Relaxed structures: amorphous Si78Ca13P9 oxide

A learned potential made each cell by melting and quenching, and DFT then relaxed it at 0 K.

A cell of the glass, with its volume free (Ca4O66P4Si26), relaxed in r2SCAN+rVV10:
100
Lattice="11.0538 0 0 0 11.0538 0 0 0 11.0538" pbc="T T T"
Si 3.261 3.145 0.029
O 7.946 6.875 0.111
O 10.063 10.461 0.101
O 2.421 0.059 0.185
O 3.93 7.768 0.172
O 6.362 0.355 0.537
Ca 0.429 4.017 0.999
O 6.505 4.994 1.012
O 4.097 4.221 1.175
O 2.28 2.585 1.278
O 0.32 1.209 1.459
Si 7.581 6.095 1.495
Si 10.138 0.133 1.555
Si 2.087 0.968 1.591
Ca 3.446 9.49 1.558
O 8.642 0.722 1.851
Si 5.512 4.087 1.913
Si 7.199 11.025 1.876
O 1.634 5.772 2.038
Ca 3.816 6.413 1.975
O 3.844 0.841 2.065
O 8.816 5.202 2.053
O 7.305 9.428 2.059
O 5.902 2.583 2.24
O 1.562 8.239 2.191
O 10.491 6.808 2.674
P 1.005 6.965 2.724
O 7.139 7.051 2.695
O 4.876 8.349 2.796
O 10.446 10.163 2.786
O 1.911 10.851 2.806
Si 5.041 1.391 2.971
O 6.245 0.327 3.15
Si 6.433 8.483 3.103
O 10.75 4.289 3.182
O 5.453 4.904 3.304
P 9.795 5.423 3.276
Si 0.621 10.585 3.756
O 1.224 6.934 4.272
O 0.342 1.011 4.376
O 4.545 1.806 4.446
O 3.548 5.882 4.425
O 9.126 5.746 4.554
O 6.663 8.996 4.652
Si 5.063 5.34 4.84
O 0.793 9.531 4.987
Si 2.243 6.225 5.306
O 6.084 6.295 5.522
O 6.867 2.502 5.593
Si 5.228 2.512 5.74
O 7.759 0.045 5.793
O 4.749 4.033 5.757
Si 0.006 1.484 5.874
O 9.542 2.085 5.876
O 1.394 5.002 5.908
Si 6.733 9.844 6.019
Si 8.04 1.58 6.238
O 1.174 2.469 6.416
O 2.779 7.236 6.425
Ca 8.029 6.183 6.507
Si 0.335 9.621 6.554
O 0.034 0.14 6.783
O 5.346 10.343 6.755
O 10.033 8.766 6.889
O 4.715 1.774 7.076
Si 1.429 3.913 7.099
O 7.5 8.904 7.134
O 1.426 9.05 7.6
O 7.886 1.67 7.836
Si 4.737 0.356 7.867
O 2.804 4.245 7.904
O 9.905 6.03 7.926
Si 2.457 7.847 7.882
Si 8.875 9.104 7.979
O 0.241 3.996 8.196
O 3.261 0.092 8.531
O 8.885 3.9 8.646
O 3.805 8.387 8.614
O 9.28 10.488 8.669
P 10.14 4.865 8.821
O 7.29 6.045 8.782
O 1.912 6.598 8.804
O 5.731 0.464 9.139
Si 8.42 2.435 9.143
Si 2.886 5.31 9.137
O 0.738 0.202 9.302
O 4.381 5.946 9.321
O 8.604 8.145 9.274
Si 10.249 0.172 9.737
Si 2.241 0.659 9.689
P 7.476 7.167 9.711
O 9.701 1.702 9.82
Si 4.548 7.515 9.79
O 6.145 7.977 9.838
O 2.399 2.238 9.864
O 7.203 2.443 10.194
O 10.418 5.005 10.286
Si 5.96 1.421 10.432
O 2.488 4.546 10.504
O 4.683 2.341 10.745

A cell of the glass, with its volume free (Ca5O64P2Si27), relaxed in r2SCAN+rVV10:
98
Lattice="11.3103 0 0 0 11.3103 0 0 0 11.3103" pbc="T T T"
O 2.407 2.317 0.084
O 2.681 6.383 0.085
O 10.134 9.729 0.184
O 3.878 0.032 0.26
O 4.942 2.566 0.374
O 10.888 3.909 0.436
O 3.144 8.846 0.62
O 7.601 9.26 0.724
Ca 0.541 1.425 0.946
Ca 4.626 6.777 1.097
Si 3.023 10.339 1.277
Si 9.076 9.526 1.385
O 1.569 10.909 1.46
Si 10.5 4.296 1.928
Si 5.159 2.776 1.969
O 6.691 3.189 2.045
O 10.509 5.891 2.249
O 9.017 10.933 2.226
O 9.463 8.309 2.365
O 4.803 1.36 2.625
O 9.134 3.722 2.55
O 3.98 10.203 2.615
O 0.337 3.352 2.701
O 4.245 3.844 2.781
O 3.905 6.906 3.073
O 6.565 10.784 3.06
Si 7.784 3.211 3.216
Si 9.835 7.006 3.243
Si 5.026 11.213 3.264
Si 8.025 0.073 3.441
O 7.992 1.67 3.683
O 8.485 6.435 3.943
Si 0.65 3.478 4.296
O 2.224 3.53 4.45
Si 3.789 3.833 4.367
O 7.216 4.218 4.356
O 10.862 7.399 4.436
Si 3.605 6.739 4.598
O 0.069 4.908 4.738
O 8.508 10.699 4.815
O 4.836 0.112 4.88
O 2.028 6.769 5.038
O 11.181 2.303 5.086
O 4.123 5.223 5.083
Si 7.655 5.616 5.072
O 4.473 2.558 5.155
O 2.462 0.939 5.281
Si 0.503 6.383 5.279
O 4.339 7.886 5.516
P 3.875 1.151 5.563
O 6.525 6.595 5.695
O 6.66 9.244 6.034
Si 7.854 10.317 6.233
Si 5.751 7.909 6.286
O 8.506 5.134 6.368
O 9.006 2.073 6.527
Si 10.646 2.216 6.61
O 0.14 6.293 6.857
O 7.281 0.351 6.98
O 4.283 1.023 7.054
O 9.061 9.767 7.161
O 6.66 2.744 7.311
O 11.031 3.596 7.346
O 11.207 0.969 7.451
P 7.775 1.768 7.461
O 8.334 7.36 7.643
Si 8.378 5.767 7.849
O 5.389 7.932 7.884
Si 11.25 5.115 7.96
Si 8.874 8.693 8.343
Si 3.759 0.433 8.467
O 2.181 0.542 8.643
O 9.732 5.315 8.633
O 7.097 5.357 8.749
O 4.421 10.29 8.68
Si 0.567 0.619 8.9
O 8.233 1.751 8.917
O 1.002 5.016 9.092
Si 4.618 8.721 9.071
O 10.16 8.307 9.208
O 3.167 8.116 9.421
O 7.768 9.291 9.376
O 0.239 10.419 9.363
O 4.358 1.528 9.541
Ca 6.216 3.08 9.577
Ca 9.77 3.268 9.916
O 0.044 1.617 10.029
Si 11.027 9.199 10.241
O 5.538 8.548 10.448
Si 7.096 5.497 10.452
Si 7.155 8.528 10.661
O 7.956 4.196 10.81
O 7.689 6.996 10.793
O 0.856 8.226 10.775
O 5.588 5.34 10.926
Si 2.409 7.848 10.854
Ca 1.726 4.461 10.985
Si 3.766 1.567 11.097

A cell of the glass, with its volume free (Ca4O68P4Si27), relaxed in r2SCAN+rVV10:
103
Lattice="11.3325 0 0 0 11.3325 0 0 0 11.3325" pbc="T T T"
O 2.153 2.656 0.077
Si 3.2 3.841 0.174
Si 9.874 3.386 0.33
O 0.514 0.496 0.407
Ca 6.347 9.922 0.556
O 9.624 7.457 0.69
O 2.672 5.212 0.9
Si 1.029 1.896 1.013
O 9.034 10.032 1.043
O 4.507 3.419 1.075
O 11.166 2.926 1.308
P 5.821 4.26 1.259
Si 1.358 6.117 1.305
Ca 4.203 7.354 1.254
O 5.566 5.668 1.59
O 1.965 7.573 1.732
Si 9.65 8.705 1.748
O 8.989 3.656 1.891
O 7.796 1.324 2.249
O 1.868 1.508 2.341
O 5.462 8.832 2.332
O 11.163 8.943 2.276
O 6.568 3.514 2.381
O 2.17 10.125 2.365
O 0.409 5.598 2.484
P 8.003 2.723 2.596
Si 1.366 8.769 2.733
O 8.739 8.359 3.062
Si 2.24 0.199 3.203
O 3.719 0.332 3.797
O 3.746 7.429 3.761
Si 5.116 8.369 3.82
O 8.273 2.969 4.122
Si 0.072 5.786 4.065
O 1.567 8.33 4.276
O 1.086 0.04 4.35
O 10.525 7.077 4.388
O 6.19 7.307 4.353
O 9.874 0.827 4.465
O 10.466 4.546 4.521
Si 9.348 8.146 4.566
O 7.883 5.401 4.657
O 1.505 5.828 4.816
Si 8.931 4.23 4.921
O 4.905 9.535 4.895
Si 2.684 7.007 4.999
Si 0.059 1.076 5.122
O 9.942 9.549 5.068
Si 4.293 11.028 5.209
O 0.634 2.475 5.415
Si 7.13 6.616 5.411
O 5.648 0.588 5.466
Si 9.542 11.013 5.601
O 3.806 5.869 5.701
O 8.308 7.684 5.723
Ca 1.278 9.822 6.246
O 3.183 10.971 6.315
O 8.082 11.045 6.269
O 10.915 0.105 6.447
O 2.539 7.856 6.448
O 9.066 3.967 6.528
Si 6.77 0.627 6.588
O 6.296 6.067 6.695
O 7.292 2.144 6.769
Ca 0.374 3.969 6.912
Si 4.733 5.734 6.987
O 11.142 6.051 7.331
Si 8.41 2.935 7.593
O 4.716 4.213 7.669
O 11.23 8.59 7.654
O 6.082 0.229 8.007
O 9.683 2.029 8.037
Si 2.887 7.666 8.029
O 2.263 3.669 8.053
O 4.121 6.637 8.199
P 0.024 7.224 8.234
P 3.64 3.509 8.539
O 4.108 2.038 8.586
O 3.338 9.105 8.58
O 1.541 7.111 8.801
O 7.685 3.618 8.877
Si 5.22 0.952 9.144
O 0.349 0.525 9.178
Si 10.334 1.439 9.427
O 10.371 7.033 9.461
O 3.789 4.11 9.992
Si 3.563 9.783 10.042
O 4.431 11.184 9.995
O 9.262 0.42 10.101
O 6.186 1.79 10.145
O 7.797 9.58 10.236
O 10.721 2.758 10.268
Si 7.249 3.003 10.317
Si 0.613 10.841 10.446
O 10.748 9.737 10.498
O 2.051 10.149 10.49
Si 9.159 10.224 10.693
Si 10.321 6.431 10.978
O 4.396 8.873 11.037
O 8.498 2.569 11.164
O 6.522 4.182 11.21
O 9.707 4.958 11.152
O 0.57 6.276 11.281

A cell of the glass, with its volume free (Ca5O64P2Si27), relaxed in r2SCAN+rVV10:
98
Lattice="11.3688 0 0 0 11.3688 0 0 0 11.3688" pbc="T T T"
Ca 0.549 7.875 0.102
O 0.908 2.984 0.63
Si 3.46 6.106 0.649
O 3.1 7.651 0.556
O 1.417 9.819 0.598
O 6.455 7.92 0.738
Ca 3.613 9.78 0.674
Si 0.757 4.617 0.777
O 10.509 11.277 0.926
O 2.135 5.303 1.196
Ca 8.105 4.591 1.328
O 10.122 7.907 1.451
Si 0.478 10.723 1.534
O 4.645 5.747 1.718
O 8.838 2.514 1.846
O 1.524 0.62 1.858
Si 1.423 2.19 2.005
O 11.039 4.865 1.97
Si 6.48 8.59 2.203
O 5.681 10.029 2.211
O 2.882 2.767 2.425
O 8.465 6.396 2.633
P 9.174 7.715 2.584
O 8.03 8.839 2.628
O 6.948 0.844 2.794
O 4.318 0.707 2.964
O 0.291 9.955 2.99
Si 8.069 1.978 3.118
O 0.38 2.647 3.154
Si 4.863 6.281 3.235
O 5.593 7.719 3.215
Si 5.715 11.3 3.252
Si 11.353 4.185 3.433
Si 3.658 2.036 3.644
O 7.291 3.29 3.758
O 1.178 7.566 3.757
O 9.954 8.044 3.917
O 3.455 6.371 3.995
Si 0.076 8.74 3.996
O 1.205 4.959 4.147
O 5.848 5.334 4.054
O 8.962 1.383 4.339
O 4.771 2.963 4.315
O 10.041 4.203 4.332
Si 1.941 6.351 4.507
Si 6.064 3.862 4.645
O 2.584 1.664 4.8
O 5.696 10.83 4.794
O 0.237 9.223 5.52
Si 8.485 1.555 5.874
Si 9.955 4.111 5.937
O 6.904 1.34 6.06
O 1.955 6.466 6.117
O 6.265 3.999 6.234
O 2.227 10.855 6.193
Si 5.763 0.169 6.29
Si 2.763 1.008 6.275
O 8.784 3.085 6.364
O 9.73 5.655 6.369
O 11.286 3.391 6.549
O 4.346 0.979 6.59
O 9.356 0.478 6.69
Si 1.126 9.808 6.717
O 1.857 1.837 7.374
O 6.147 10.602 7.477
Si 2.125 7.065 7.604
O 1.844 8.645 7.555
Si 6.57 4.469 7.743
Si 9.066 6.287 7.721
O 0.135 10.567 7.716
Si 0.489 2.585 7.841
O 7.549 5.751 7.778
O 9.061 7.898 7.867
Si 10.21 0.077 7.98
O 3.579 6.869 8.238
O 5.173 4.874 8.418
O 10.806 1.51 8.564
O 1.072 6.341 8.594
O 7.22 3.296 8.684
O 9.955 5.551 8.866
O 9.222 10.528 8.901
O 0.674 3.74 8.965
Si 0.107 5.24 9.248
Si 9.223 8.85 9.224
Si 4.569 6.101 9.259
Ca 6.849 11.062 9.426
O 5.724 7.123 9.734
O 10.505 8.416 9.978
O 7.739 8.831 9.963
P 7.565 3.103 10.229
O 7.689 1.569 10.341
O 3.789 5.501 10.544
O 5.357 9.715 10.544
O 8.946 3.685 10.583
Si 6.268 8.398 10.553
O 0.202 5.413 10.865
O 6.551 3.762 11.126
Ca 9.835 1.677 11.359

A cell of the glass, with its volume free (Ca4O66P4Si26), relaxed in r2SCAN+rVV10:
100
Lattice="11.161 0 0 0 11.161 0 0 0 11.161" pbc="T T T"
Si 0.841 7.347 0.013
O 10.646 8.224 0.119
O 8.751 0.869 0.23
O 6.289 1.919 0.156
O 3.606 3.643 0.45
O 0.631 5.801 0.482
O 8.195 7.529 0.48
O 2.141 8.089 0.53
O 5.43 5.485 0.554
O 10.804 3.411 0.767
Si 7.552 1.737 1.038
Si 5.166 7.063 1.03
O 3.612 1.42 1.598
O 8.362 3.079 1.556
O 2.838 10.114 1.666
Si 9.924 2.883 2.013
Si 3.793 3.032 1.964
O 3.839 7.15 1.954
Si 7.787 7.903 1.98
O 5.322 10.65 2.022
Si 2.841 8.483 2.114
O 6.384 7.122 2.196
O 7.685 9.494 2.175
O 7.411 0.929 2.441
O 10.264 1.334 2.427
Si 3.828 11.149 2.408
O 5.127 3.412 2.713
O 2.505 3.569 2.836
Si 6.735 10.676 2.76
O 8.883 7.282 2.99
O 1.451 8.154 2.955
Ca 6.541 4.902 3.247
O 10.097 3.736 3.385
O 3.826 9.019 3.553
O 0.244 10.423 3.663
Si 10.479 0.563 3.851
O 3.713 0.407 3.973
Si 0.784 8.972 4.171
Si 2.467 3.831 4.431
O 6.652 10.472 4.369
Si 9.261 7.485 4.56
O 9.147 11.152 4.58
O 11.106 1.728 4.811
Si 10.826 3.335 4.804
O 10.774 8.002 4.751
O 0.988 4.251 4.889
O 3.57 4.883 4.948
O 5.728 6.07 5.044
Si 3.459 8.823 5.099
Si 3.94 1.365 5.24
O 5.477 1.92 5.225
O 2.822 2.49 5.209
O 8.89 6.042 5.184
O 8.316 8.624 5.191
Si 8.006 10.203 5.222
O 3.5 7.217 5.299
O 1.906 9.309 5.309
O 7.307 3.944 5.569
P 4.364 6.017 5.628
O 9.849 3.733 6.013
Si 8.627 4.763 6.134
Si 6.251 2.885 6.278
O 4.439 9.428 6.266
O 3.582 0.64 6.649
O 7.81 10.563 6.773
O 5.132 3.643 7.08
O 7.175 1.944 7.209
O 4.322 5.879 7.178
O 2.098 7.48 7.415
Si 4.216 10.538 7.45
O 8.535 5.267 7.67
O 10.892 6.51 7.686
Si 7.13 0.444 7.772
O 0.688 2.338 7.841
O 2.742 3.808 7.957
P 0.791 7.651 8.074
O 0.159 9.011 8.087
O 5.623 11.104 8.128
Si 4.237 4.497 8.201
Ca 1.111 0.007 8.336
Si 9.628 6.001 8.619
P 1.744 2.891 8.731
O 3.272 10.098 8.65
O 7.992 0.526 9.125
O 9.026 7.368 9.24
O 2.489 1.746 9.408
O 5.059 3.644 9.484
Ca 3.515 7.909 9.455
O 3.814 5.586 9.566
O 1.135 7.208 9.573
O 10.46 0.262 9.666
O 10.052 5.007 9.829
O 1.209 3.848 9.864
P 9.077 0.077 10.125
Ca 4.444 1.359 10.393
O 8.702 9.753 10.383
Si 9.186 8.218 10.594
Si 4.522 4.619 10.698
Si 0.085 4.504 10.825
O 5.156 8.057 10.975

A cell of the glass, with its volume free (Ca5O64P2Si27), relaxed in r2SCAN+rVV10:
98
Lattice="11.2548 0 0 0 11.2548 0 0 0 11.2548" pbc="T T T"
O 10.004 2.504 0.022
Si 8.418 2.729 0.23
Si 9.134 8.416 0.23
O 10.213 9.584 0.176
O 0.321 0.512 0.377
O 9.896 7.018 0.633
O 6.436 6.631 0.768
O 8.339 4.182 1.003
Si 6.375 8.289 0.967
Si 0.122 6.528 1.055
O 7.73 1.606 1.163
Si 10.948 1.788 1.154
Si 5.394 5.377 1.155
O 1.124 7.771 1.288
O 7.99 8.699 1.33
O 0.894 2.741 1.628
O 4.103 5.991 1.903
O 2.662 9.754 1.957
O 5.655 8.879 2.226
O 9.963 1.436 2.407
O 6.197 4.613 2.397
O 11.175 5.697 2.422
O 2.929 1.326 2.476
Si 1.992 8.375 2.497
Si 7.751 4.344 2.555
Si 8.348 1.51 2.708
Si 2.076 2.719 2.749
O 2.97 4.038 2.673
Si 2.55 11.077 2.916
O 0.88 11.221 3.1
O 8.629 5.506 3.235
O 9.902 9.896 3.239
Si 3.274 5.571 3.316
O 8.052 2.985 3.376
O 2.686 7.225 3.368
Ca 7.451 9.513 3.511
O 7.672 0.457 3.647
Si 10.165 5.665 3.722
O 0.921 8.88 3.734
P 11.229 10.159 3.789
O 1.385 2.703 4.228
O 3.256 10.581 4.259
O 4.389 5.533 4.541
O 10.15 7.073 4.531
O 1.898 5.316 4.558
O 10.686 4.451 4.667
Si 0.982 4.053 5.05
O 11.198 10.585 5.268
Ca 1.614 7.418 5.528
O 4.724 1.012 5.714
O 7.071 9.887 5.724
Ca 6.827 0.998 5.772
Si 3.64 11.158 5.753
Si 4.441 5.768 6.128
Si 9.846 7.229 6.172
O 2.188 0.403 6.314
O 8.5 6.348 6.45
O 3.861 7.281 6.468
O 9.383 8.76 6.464
O 1.159 3.781 6.633
O 5.983 5.608 6.566
O 3.919 9.827 6.645
Si 0.811 10.943 6.618
O 11.227 6.839 6.821
Si 8.155 9.748 6.871
O 8.78 0.026 7.055
O 3.538 4.807 7.06
O 0.932 9.45 7.295
Si 7.323 5.847 7.41
O 11.25 0.751 7.477
Si 4.089 8.525 7.552
Si 2.237 4.122 7.808
O 6.508 2.224 7.852
Si 9.773 0.774 8.096
O 7.828 4.497 8.146
O 9.244 2.291 8.154
O 5.417 8.453 8.349
O 7.641 9.471 8.363
Si 7.785 2.913 8.462
O 2.843 8.394 8.614
O 1.51 5.364 8.699
O 7.038 6.75 8.718
O 2.77 3.023 8.787
Si 1.315 8.836 8.776
O 10.244 5.507 9.294
Si 6.841 8.362 9.257
O 0.494 7.548 9.38
Ca 4.821 3.067 9.461
P 0.372 5.982 9.507
O 9.898 0.083 9.556
O 0.996 10.035 9.806
O 7.63 2.935 10.107
O 8.401 7.992 10.134
Ca 8.22 5.692 10.396
Si 10.992 10.698 10.581
O 6.115 8.802 10.687
O 0.749 5.711 11.033
O 5.273 4.481 11.098
